Relaxed surfaces of In2P2Se3S5 (Cm)

Miller indices refer to the conventional cell with roughly a = 11.3 Å, b = 7.8 Å, c = 6.4 Å, beta = 91.0°. A slab's termination, or an adsorbate's site, needn't be the most stable one. Unless it was free, the lattice is the bulk crystal's, which may come from another functional.

A (001) slab (4 In, 4 P, 10 S and 6 Se atoms), relaxed in r2SCAN+rVV10 with the first 10 atoms held:
24
Lattice="6.981 0 0 -2.3102 6.5877 0 0 0 24.1575" pbc="T T F"
S 1.234 4.075 9.987
P 4.471 1.779 10.163
Se 6.272 0.503 10.515
S 2.927 0.787 11.012
S 4.897 3.566 11.012
S 0.481 2.52 13.145
S 2.452 5.3 13.145
Se -0.869 5.566 13.671
Se 4.168 1.994 14.025
P 0.936 4.286 14.019
S 0.256 2.683 7.116
S 2.224 5.458 7.116
Se -1.104 5.732 7.656
Se 3.922 2.169 8.033
P 0.711 4.446 8.012
In 1.425 1.513 9.068
In 3.715 4.742 9.068
In 1.671 1.34 15.084
In 3.96 4.567 15.084
S 1.474 3.905 15.975
P 4.696 1.62 16.182
Se 6.506 0.337 16.535
S 3.154 0.628 17.049
S 5.122 3.403 17.049

A (001) slab (6 In, 6 P, 15 S and 9 Se atoms), relaxed in r2SCAN+rVV10 with the first 12 atoms held:
36
Lattice="6.981 0 0 -2.3102 6.5877 0 0 0 30.1328" pbc="T T F"
S 0.481 2.52 13.145
S 2.452 5.3 13.145
Se -0.869 5.566 13.671
Se 4.168 1.994 14.025
P 0.936 4.286 14.019
In 1.673 1.35 15.06
In 3.951 4.562 15.06
S 1.473 3.905 15.963
P 4.711 1.609 16.138
Se 6.511 0.333 16.49
S 3.166 0.617 16.988
S 5.137 3.396 16.988
S 0.303 2.643 6.877
S 2.277 5.426 6.877
Se -1.07 5.708 7.434
P 0.753 4.415 7.754
Se 3.961 2.141 7.859
In 1.449 1.481 8.868
In 3.753 4.73 8.868
S 1.262 4.055 9.725
P 4.485 1.769 9.994
Se 6.303 0.481 10.337
S 2.939 0.774 10.846
S 4.914 3.558 10.846
S 0.705 2.358 19.27
S 2.679 5.142 19.27
Se -0.668 5.423 19.81
P 1.158 4.129 20.146
Se 4.373 1.849 20.253
In 1.865 1.185 21.247
In 4.17 4.435 21.247
S 1.669 3.767 22.109
P 4.885 1.486 22.401
Se 6.704 0.197 22.718
S 3.336 0.493 23.25
S 5.309 3.276 23.25
